Relaxed structures: C2/m Ni3Sn4(001) on Im-3m Fe(100)

1 cell of Ni3Sn4(001) on 3 of Fe(100), with [010] along [01-1]; the film is strained by −0.1% and −0.2% in the plane and +0.3% along its normal. The learned potential PET-MAD placed the film on the substrate, for up to three pairs of terminations. DFT then relaxed up to 6 Å on each side of the interface, with the rest of the substrate held and the rest of the film rigid, and the same atoms of each slab alone.

The interface (27 Fe, 9 Ni and 12 Sn atoms), relaxed in r2SCAN+rVV10:
48
Lattice="2.855 2.855 0 -5.7099 2.855 0 0 0 40.32" pbc="T T F"
Fe 0 0 7.082
Fe -2.855 2.855 7.082
Fe 0 2.855 7.082
Fe -1.427 1.427 8.509
Fe 1.427 1.427 8.509
Fe -1.427 4.282 8.509
Fe 0 0 9.936
Fe -2.855 2.855 9.936
Fe 0 2.855 9.936
Fe -1.427 1.427 11.364
Fe 1.427 1.427 11.364
Fe -1.427 4.282 11.364
Fe 0 0 12.791
Fe -2.855 2.855 12.791
Fe 0 2.855 12.791
Fe -1.429 1.429 14.209
Fe -4.28 4.28 14.211
Fe -1.429 4.284 14.217
Fe -2.849 2.849 15.654
Fe -0.006 2.861 15.652
Fe -2.855 5.709 15.653
Fe 1.427 1.427 17.038
Fe -1.434 1.432 17.073
Fe -1.432 4.286 17.111
Fe 0.086 2.766 18.411
Fe -2.96 2.955 18.541
Fe -2.853 5.706 18.562
Ni -1.432 1.428 19.955
Sn -1.249 4.101 20.217
Sn 1.177 1.673 20.615
Ni -2.907 2.905 21.713
Sn -1.233 1.232 22.599
Ni 1.28 1.574 23.303
Sn -1.804 4.657 23.277
Ni -0.413 0.406 24.99
Sn -0.204 3.054 25.1
Sn -3.605 3.606 25.733
Ni -1.957 1.969 26.68
Sn -0.307 0.337 27.625
Sn -0.853 3.742 28.256
Ni -3.498 3.534 28.367
Ni -2.341 5.229 30.007
Sn 0.753 2.131 30.171
Sn -2.667 2.701 30.692
Ni -0.992 1.023 31.719
Sn -2.222 5.105 32.772
Ni -2.523 2.552 33.139
Sn 0.03 2.858 33.237

The strained slab of C2/m Ni3Sn4(001) alone (9 Ni and 12 Sn atoms), relaxed in r2SCAN+rVV10:
21
Lattice="2.855 2.855 0 -5.7099 2.855 0 0 0 26.88" pbc="T T F"
Sn -1.084 3.938 6.885
Ni -1.385 1.385 6.976
Sn 1.172 1.674 7.356
Ni -2.899 2.896 8.406
Sn -1.231 1.226 9.416
Sn -1.792 4.644 9.939
Ni 1.306 1.546 10.087
Ni -0.399 0.389 11.75
Sn -0.19 3.037 11.861
Sn -3.591 3.589 12.493
Ni -1.943 1.952 13.44
Sn -0.293 0.32 14.386
Sn -0.839 3.725 15.016
Ni -3.484 3.518 15.127
Ni -2.327 5.212 16.768
Sn 0.767 2.115 16.931
Sn -2.653 2.684 17.453
Ni -0.978 1.006 18.48
Sn -2.208 5.088 19.532
Ni -2.51 2.535 19.899
Sn 0.044 2.841 19.997
